Relaxed point defects in MgTa2N3 (P63/mcm)

Each is one defect in a periodic cell, named by the atoms that it adds and removes. Nearby atoms may have rearranged, and its site needn't be the most stable one. Unless it was free, the lattice is the bulk crystal's, which may come from another functional.

One interstitial He atom (HeMg12N36Ta24), relaxed in r2SCAN with the lattice free:
73
Lattice="-7.8227 -4.5164 0 7.8259 -4.522 0.0193 0.0129 -0.0224 10.4877" pbc="T T T"
Ta 0.003 -9.036 0.039
N -1.75 -6.001 1.23
N -4.33 -4.512 1.241
N -1.749 -3.022 1.241
N 0.875 -7.55 1.258
N 3.467 -6.003 1.263
N 0.899 -4.517 1.254
N 6.102 -4.532 1.258
N 3.464 -3.036 1.254
N 0.862 -1.492 1.256
Ta -0.873 -7.52 2.567
Ta -3.495 -6.022 2.595
Ta 1.732 -6.041 2.623
Ta -6.071 -4.512 2.615
Ta -0.859 -4.5 2.595
Ta 4.367 -4.52 2.623
Ta -3.486 -2.994 2.607
Ta 1.734 -3.002 2.62
Ta -0.878 -1.514 2.615
N -1.809 -5.898 3.887
N 0.861 -7.572 3.987
N 3.47 -6.008 3.992
N -4.318 -4.515 3.975
N 0.898 -4.523 3.985
N 6.128 -4.53 3.987
N -1.753 -3.034 3.975
N 3.469 -3.038 3.985
N 0.862 -1.491 3.991
He -1.011 -7.281 4.814
Mg -5.192 -6.043 5.237
Ta -2.601 -4.527 5.23
Ta 2.62 -4.537 5.243
Mg -5.21 -3.022 5.227
Mg 0.008 -3.041 5.237
Mg -2.599 -1.515 5.227
Mg 0.077 -5.982 5.279
Mg 5.143 -3.057 5.279
Ta 0.052 -0.089 5.307
N -3.443 -6.026 6.494
N 1.771 -6.026 6.513
N -6.08 -4.545 6.502
N -0.881 -4.547 6.494
N 4.334 -4.546 6.513
N 1.766 -3.058 6.504
N -3.454 -3.049 6.497
N -0.845 -1.523 6.502
N -0.814 -7.621 6.655
Ta 0.897 -7.55 7.909
Ta -1.712 -6.066 7.881
Ta 3.501 -6.062 7.875
Ta 6.092 -4.551 7.909
Ta -4.34 -4.541 7.861
Ta 0.874 -4.542 7.873
Ta -1.718 -3.028 7.861
Ta 3.498 -3.027 7.873
Ta 0.896 -1.551 7.872
N -3.452 -6.023 9.229
N 1.771 -6.025 9.243
N -6.092 -4.546 9.233
N -0.879 -4.538 9.229
N 4.334 -4.546 9.243
N -3.45 -3.056 9.221
N 1.768 -3.061 9.232
N -0.839 -1.513 9.233
N -0.837 -7.582 9.272
Mg 0.019 -6.043 10.487
Ta -2.591 -4.543 10.488
Ta 2.626 -4.546 10.499
Mg -5.196 -3.036 10.475
Mg 0.016 -3.032 10.483
Mg 5.225 -3.038 10.487
Mg -2.594 -1.534 10.475
Mg 2.619 -1.529 10.483
